Relaxed structures from a DFT study of the step Hf(NEtMe)4 → Hf(NEtMe)3* + NEtMe* on bare β-Si3N4(0001)

They can include metastable forms, forms that only their symmetry keeps from distorting, and reference structures, such as a clean host or a free molecule. Many lattices were held, and may come from another functional. Learned potentials proposed many of the starting structures, and made any amorphous part.

A slab (12 C, 50 H, 1 Hf, 64 N and 45 Si atoms), relaxed in r2SCAN+rVV10 with the first 60 atoms held:
172
Lattice="13.1581 0 0 -6.5791 11.3953 0 0 0 24" pbc="T T F"
H 10.907 0.976 4.75
H 6.859 1.361 4.75
H 1.971 1.461 4.75
H 4.328 4.775 4.75
H 0.28 5.159 4.75
H 8.55 5.26 4.75
H -2.251 8.573 4.75
H 6.859 8.958 4.75
H 1.971 9.058 4.75
H 4.546 1.866 5.11
H -0.657 2.727 5.11
H 9.269 3.005 5.109
H -2.033 5.664 5.11
H 5.922 6.525 5.11
H 2.689 6.803 5.109
H 4.546 9.463 5.11
H -0.657 10.323 5.11
H -3.89 10.602 5.109
N 8.772 0 5.947
Si 10.487 0.212 5.947
Si 7.731 1.379 5.947
Si 1.52 2.207 5.947
N -0.203 2.392 5.947
N 4.609 2.426 5.947
N 8.752 2.779 5.947
N 2.193 3.798 5.947
Si 3.908 4.011 5.947
Si 1.152 5.177 5.947
Si 8.099 6.006 5.947
N -1.97 6.225 5.947
N 6.376 6.191 5.947
N 2.173 6.577 5.947
N -4.386 7.597 5.947
Si -2.672 7.809 5.947
Si 7.731 8.975 5.947
Si 1.52 9.804 5.947
N -0.203 9.989 5.947
N 4.609 10.023 5.947
N -4.406 10.375 5.947
N 4.386 0 7.399
N 10.985 1.02 7.399
N 1.97 1.372 7.399
N 6.783 1.406 7.399
Si 5.059 1.591 7.399
Si -1.152 2.42 7.399
Si 9.251 3.586 7.399
N -2.193 3.799 7.399
N 4.406 4.818 7.399
N 0.203 5.205 7.399
N 8.549 5.171 7.399
Si -1.52 5.389 7.399
Si 5.427 6.218 7.399
Si 2.672 7.384 7.399
N 4.386 7.597 7.399
N -2.173 8.617 7.399
N 1.97 8.969 7.399
N 6.782 9.003 7.399
Si 5.059 9.188 7.399
Si -1.152 10.017 7.399
Si -3.908 11.183 7.399
Si 10.489 0.214 8.849
Si 1.499 2.208 8.808
N -0.216 2.376 8.842
N 8.752 2.813 8.85
Si 3.925 3.976 8.815
Si 1.171 5.212 8.818
Si 8.076 6.002 8.811
Si -2.68 7.79 8.813
Si 1.496 9.826 8.808
N 8.763 0.019 8.884
Si 7.72 1.424 8.888
N 4.635 2.41 8.854
N 2.193 3.805 8.881
N -1.93 6.231 8.854
N 6.349 6.166 8.853
N 2.17 6.623 8.869
N 8.746 7.6 8.885
Si 7.72 9.014 8.88
N -0.23 9.956 8.857
N 4.633 10.021 8.86
N -4.438 10.421 8.869
N 10.981 1.03 10.303
N 2.03 1.439 10.268
Si -1.144 2.44 10.348
N -2.159 3.82 10.311
N 4.332 4.845 10.276
N 0.248 5.184 10.291
N 8.636 5.212 10.256
N -2.285 8.635 10.274
N 2.047 9.059 10.271
Si 5.051 9.179 10.329
N -2.206 11.373 10.35
N 6.788 1.396 10.359
Si 5.067 1.559 10.372
Si 9.286 3.563 10.365
Si -1.493 5.4 10.372
Si 5.425 6.202 10.354
Si 2.653 7.436 10.38
N 4.384 7.597 10.395
N 6.776 8.96 10.38
Si -1.179 9.987 10.37
Si -3.925 11.184 10.401
Si 1.401 2.43 11.474
Si 3.866 3.815 11.529
Si 1.371 5.326 11.543
Si 7.974 6.159 11.473
Si -2.72 7.575 11.511
Si 1.327 10.024 11.475
Si 10.391 0.29 11.722
N 4.478 2.36 11.742
N -0.179 2.498 11.733
N 8.864 2.742 11.726
N 6.388 6.134 11.729
N 4.508 10.067 11.73
N -1.923 6.208 11.788
N 2.193 6.678 11.822
Si 7.793 9.082 11.81
N -0.245 9.866 11.754
N -4.502 10.465 11.795
Si 7.72 1.568 11.863
N 8.704 0.027 11.989
N 2.2 3.876 12.018
N -4.373 7.591 11.994
H 4.766 7.612 12.835
H -0.059 0.214 12.923
H 10.677 3.444 13.273
H -0.67 11.264 13.348
N 11.058 0.714 13.35
N 6.871 1.738 13.359
H 7.502 3.703 13.456
N 6.95 9.037 13.572
C 12.47 0.687 13.697
H 5.768 3.49 13.746
Hf 4.911 9.898 13.666
H 7.195 6.922 13.803
C 5.952 0.777 13.949
H -0.261 1.674 13.855
H 4.966 6.27 13.851
C 5.082 7.353 13.865
H 4.937 1.195 13.993
C 6.77 3.06 13.951
H 9.247 1.494 14.05
H -4.799 10.556 14.058
C 6.541 7.711 14.165
C 10.305 1.579 14.302
C 10.734 3.035 14.282
H 1.797 10.551 14.421
C -5.165 9.62 14.474
H 4.36 7.719 14.608
H -4.316 8.931 14.552
H 12.587 0.165 14.697
H -1.416 3.188 14.678
H 10.047 3.603 14.917
H 6.261 0.507 14.97
H 6.686 7.782 15.249
N 3.623 9.921 15.224
H 10.442 1.145 15.301
C 2.21 10.213 15.373
C 7.003 3.082 15.46
H -5.583 9.763 15.477
H 7.961 2.62 15.72
H 1.654 9.322 15.697
H 7.019 4.117 15.816
H 6.215 2.557 16.007
H 2.027 11.012 16.103
H 5.326 9.198 16.192
C 4.27 9.438 16.433
H 3.826 8.479 16.758
H 4.732 11.371 17.304
C 4.277 10.421 17.598
H 3.264 10.624 17.949
H 4.845 10.011 18.437

A slab (12 C, 50 H, 1 Hf, 64 N and 45 Si atoms), relaxed in rev-vdW-DF2 with the first 60 atoms held:
172
Lattice="13.1581 0 0 -6.5791 11.3953 0 0 0 24" pbc="T T F"
H 10.907 0.976 4.75
H 6.859 1.361 4.75
H 1.971 1.461 4.75
H 4.328 4.775 4.75
H 0.28 5.159 4.75
H 8.55 5.26 4.75
H -2.251 8.573 4.75
H 6.859 8.958 4.75
H 1.971 9.058 4.75
H 4.546 1.866 5.11
H -0.657 2.727 5.11
H 9.269 3.005 5.109
H -2.033 5.664 5.11
H 5.922 6.525 5.11
H 2.689 6.803 5.109
H 4.546 9.463 5.11
H -0.657 10.323 5.11
H -3.89 10.602 5.109
N 8.772 0 5.947
Si 10.487 0.212 5.947
Si 7.731 1.379 5.947
Si 1.52 2.207 5.947
N -0.203 2.392 5.947
N 4.609 2.426 5.947
N 8.752 2.779 5.947
N 2.193 3.798 5.947
Si 3.908 4.011 5.947
Si 1.152 5.177 5.947
Si 8.099 6.006 5.947
N -1.97 6.225 5.947
N 6.376 6.191 5.947
N 2.173 6.577 5.947
N -4.386 7.597 5.947
Si -2.672 7.809 5.947
Si 7.731 8.975 5.947
Si 1.52 9.804 5.947
N -0.203 9.989 5.947
N 4.609 10.023 5.947
N -4.406 10.375 5.947
N 4.386 0 7.399
N 10.985 1.02 7.399
N 1.97 1.372 7.399
N 6.783 1.406 7.399
Si 5.059 1.591 7.399
Si -1.152 2.42 7.399
Si 9.251 3.586 7.399
N -2.193 3.799 7.399
N 4.406 4.818 7.399
N 0.203 5.205 7.399
N 8.549 5.171 7.399
Si -1.52 5.389 7.399
Si 5.427 6.218 7.399
Si 2.672 7.384 7.399
N 4.386 7.597 7.399
N -2.173 8.617 7.399
N 1.97 8.969 7.399
N 6.782 9.003 7.399
Si 5.059 9.188 7.399
Si -1.152 10.017 7.399
Si -3.908 11.183 7.399
Si 1.505 2.205 8.823
Si 3.928 3.983 8.835
Si 1.167 5.211 8.835
Si 8.079 5.993 8.83
Si -2.682 7.794 8.829
Si 1.501 9.823 8.825
N 8.763 0.022 8.906
Si 10.494 0.221 8.865
Si 7.713 1.424 8.903
N -0.213 2.376 8.852
N 4.636 2.41 8.866
N 8.754 2.812 8.863
N 2.195 3.806 8.9
N -1.929 6.231 8.867
N 6.349 6.167 8.866
N 2.171 6.626 8.883
N 8.742 7.597 8.907
Si 7.71 9.012 8.898
N -0.23 9.955 8.871
N 4.634 10.023 8.873
N -4.44 10.419 8.883
N 10.991 1.033 10.327
N 2.038 1.436 10.287
N -2.152 3.82 10.33
N 4.337 4.851 10.303
N 0.249 5.188 10.317
N 8.64 5.199 10.285
N -2.288 8.636 10.298
N 2.05 9.061 10.296
N 6.782 1.403 10.388
Si 5.054 1.561 10.391
Si -1.124 2.441 10.371
Si 9.295 3.547 10.39
Si -1.494 5.407 10.396
Si 5.433 6.21 10.379
Si 2.649 7.43 10.407
N 4.384 7.603 10.425
N 6.771 8.962 10.412
Si 5.041 9.196 10.363
Si -1.173 9.984 10.394
Si -3.931 11.175 10.426
N -2.208 11.368 10.367
Si 1.426 2.421 11.524
Si 7.987 6.152 11.518
Si 1.326 10.007 11.525
Si 3.884 3.839 11.594
Si 1.355 5.33 11.599
Si -2.705 7.587 11.564
Si 10.377 0.331 11.769
N 4.447 2.344 11.777
N -0.168 2.511 11.775
N 8.904 2.703 11.765
N 6.389 6.141 11.774
N -1.923 6.196 11.839
N -0.26 9.859 11.807
N 4.496 10.086 11.777
N -4.507 10.479 11.847
Si 7.706 1.564 11.904
N 2.195 6.689 11.874
Si 7.784 9.085 11.856
N 8.688 0.024 12.056
N 2.205 3.884 12.082
N -4.368 7.597 12.05
H 4.757 7.609 12.87
H -0.053 0.233 12.959
H 10.655 3.487 13.335
N 11.06 0.737 13.414
N 6.835 1.776 13.398
H 7.473 3.75 13.437
H -0.681 11.278 13.419
N 6.94 9.034 13.642
C 12.48 0.704 13.749
H 5.724 3.551 13.723
Hf 4.899 9.911 13.72
H -0.242 1.697 13.916
H 4.94 6.255 13.899
H 7.191 6.908 13.861
C 5.066 7.347 13.911
C 5.925 0.811 14.008
H 4.894 1.215 14.038
C 6.731 3.117 13.952
H 9.242 1.518 14.123
H -4.777 10.543 14.113
C 6.526 7.701 14.225
C 10.739 3.068 14.347
C 10.31 1.606 14.37
C -5.158 9.606 14.537
H 1.777 10.525 14.455
H -4.313 8.899 14.614
H -1.392 3.221 14.719
H 4.332 7.719 14.653
H 12.605 0.171 14.752
H 6.237 0.565 15.044
H 10.066 3.637 15.012
H 6.665 7.765 15.319
N 3.609 9.922 15.294
H 10.453 1.17 15.379
C 2.183 10.186 15.419
C 6.953 3.193 15.465
H -5.57 9.762 15.551
H 1.636 9.272 15.729
H 7.926 2.759 15.753
H 6.943 4.249 15.787
H 6.165 2.668 16.028
H 1.967 10.979 16.16
H 5.304 9.185 16.293
C 4.241 9.44 16.518
H 3.775 8.482 16.845
H 4.734 11.376 17.395
C 4.243 10.432 17.683
H 3.219 10.666 18.011
H 4.783 10.008 18.545

A slab (12 C, 50 H, 1 Hf, 64 N and 45 Si atoms), relaxed in PBEsol with the first 60 atoms held:
172
Lattice="13.1581 0 0 -6.5791 11.3953 0 0 0 24" pbc="T T F"
H 10.907 0.976 4.75
H 6.859 1.361 4.75
H 1.971 1.461 4.75
H 4.328 4.775 4.75
H 0.28 5.159 4.75
H 8.55 5.26 4.75
H -2.251 8.573 4.75
H 6.859 8.958 4.75
H 1.971 9.058 4.75
H 4.546 1.866 5.11
H -0.657 2.727 5.11
H 9.269 3.005 5.109
H -2.033 5.664 5.11
H 5.922 6.525 5.11
H 2.689 6.803 5.109
H 4.546 9.463 5.11
H -0.657 10.323 5.11
H -3.89 10.602 5.109
N 8.772 0 5.947
Si 10.487 0.212 5.947
Si 7.731 1.379 5.947
Si 1.52 2.207 5.947
N -0.203 2.392 5.947
N 4.609 2.426 5.947
N 8.752 2.779 5.947
N 2.193 3.798 5.947
Si 3.908 4.011 5.947
Si 1.152 5.177 5.947
Si 8.099 6.006 5.947
N -1.97 6.225 5.947
N 6.376 6.191 5.947
N 2.173 6.577 5.947
N -4.386 7.597 5.947
Si -2.672 7.809 5.947
Si 7.731 8.975 5.947
Si 1.52 9.804 5.947
N -0.203 9.989 5.947
N 4.609 10.023 5.947
N -4.406 10.375 5.947
N 4.386 0 7.399
N 10.985 1.02 7.399
N 1.97 1.372 7.399
N 6.783 1.406 7.399
Si 5.059 1.591 7.399
Si -1.152 2.42 7.399
Si 9.251 3.586 7.399
N -2.193 3.799 7.399
N 4.406 4.818 7.399
N 0.203 5.205 7.399
N 8.549 5.171 7.399
Si -1.52 5.389 7.399
Si 5.427 6.218 7.399
Si 2.672 7.384 7.399
N 4.386 7.597 7.399
N -2.173 8.617 7.399
N 1.97 8.969 7.399
N 6.782 9.003 7.399
Si 5.059 9.188 7.399
Si -1.152 10.017 7.399
Si -3.908 11.183 7.399
Si 1.505 2.207 8.816
N -0.212 2.377 8.848
Si 3.927 3.982 8.829
Si 1.167 5.211 8.829
Si 8.079 5.992 8.825
Si -2.685 7.794 8.822
Si 1.501 9.825 8.818
N 8.763 0.021 8.902
Si 10.491 0.221 8.86
Si 7.714 1.422 8.898
N 4.637 2.413 8.862
N 8.752 2.812 8.858
N 2.195 3.807 8.9
N -1.931 6.233 8.861
N 6.349 6.166 8.862
N 2.171 6.624 8.877
N 8.741 7.595 8.907
Si 7.71 9.011 8.893
N -0.228 9.955 8.865
N 4.631 10.024 8.865
N -4.441 10.418 8.876
N 10.989 1.038 10.314
N 2.043 1.435 10.273
N -2.153 3.822 10.324
N 4.335 4.855 10.292
N 0.243 5.184 10.305
N 8.639 5.196 10.277
N -2.292 8.646 10.283
N 2.051 9.056 10.284
N 6.783 1.399 10.376
Si 5.055 1.562 10.382
Si -1.127 2.444 10.362
Si 9.297 3.543 10.382
Si -1.5 5.41 10.386
Si 5.432 6.213 10.37
Si 2.65 7.426 10.397
N 4.383 7.604 10.42
N 6.766 8.962 10.398
Si 5.036 9.198 10.351
Si -1.173 9.99 10.382
Si -3.928 11.175 10.412
N -2.208 11.371 10.357
Si 1.422 2.431 11.491
Si 7.98 6.172 11.488
Si -2.722 7.583 11.527
Si 1.32 10.017 11.494
Si 3.875 3.827 11.561
Si 1.37 5.322 11.563
Si 10.369 0.333 11.752
N 4.459 2.345 11.769
N -0.168 2.505 11.763
N 8.911 2.69 11.752
N 6.385 6.138 11.763
N -1.927 6.206 11.82
Si 7.781 9.093 11.835
N -0.261 9.86 11.791
N 4.494 10.094 11.755
N -4.511 10.485 11.828
Si 7.711 1.553 11.888
N 2.193 6.683 11.856
N 8.686 0.019 12.042
N -4.374 7.604 12.035
N 2.206 3.88 12.067
H 4.778 7.649 12.78
H -0.076 0.206 12.927
H 10.606 3.476 13.35
N 11.046 0.732 13.389
N 6.845 1.759 13.379
H 7.464 3.731 13.407
H -0.619 11.243 13.4
N 6.947 9.053 13.597
C 12.458 0.698 13.714
H 5.715 3.514 13.689
Hf 4.915 9.919 13.691
H -0.252 1.697 13.83
H 7.157 6.927 13.785
C 5.057 7.414 13.841
C 6.727 3.092 13.927
H 4.894 6.327 13.855
C 5.95 0.788 13.978
H 4.907 1.166 13.97
H -4.762 10.541 14.047
H 9.229 1.506 14.09
C 6.514 7.734 14.166
C 10.301 1.581 14.348
C 10.731 3.034 14.351
C -5.162 9.615 14.489
H 1.818 10.586 14.513
H 4.312 7.822 14.562
H -4.324 8.899 14.585
H 12.588 0.196 14.733
H -1.384 3.178 14.683
H 6.238 0.566 15.027
H 10.088 3.59 15.055
H 10.433 1.123 15.35
H 6.658 7.785 15.262
N 3.661 9.942 15.286
C 6.944 3.168 15.433
H -5.58 9.792 15.5
C 2.252 10.217 15.458
H 7.936 2.774 15.717
H 6.887 4.219 15.768
H 1.698 9.303 15.762
H 6.18 2.601 15.992
H 5.389 9.198 16.206
H 2.064 10.994 16.225
C 4.325 9.43 16.47
H 3.888 8.449 16.773
H 4.796 11.341 17.403
C 4.338 10.372 17.666
H 3.316 10.567 18.029
H 4.909 9.932 18.5
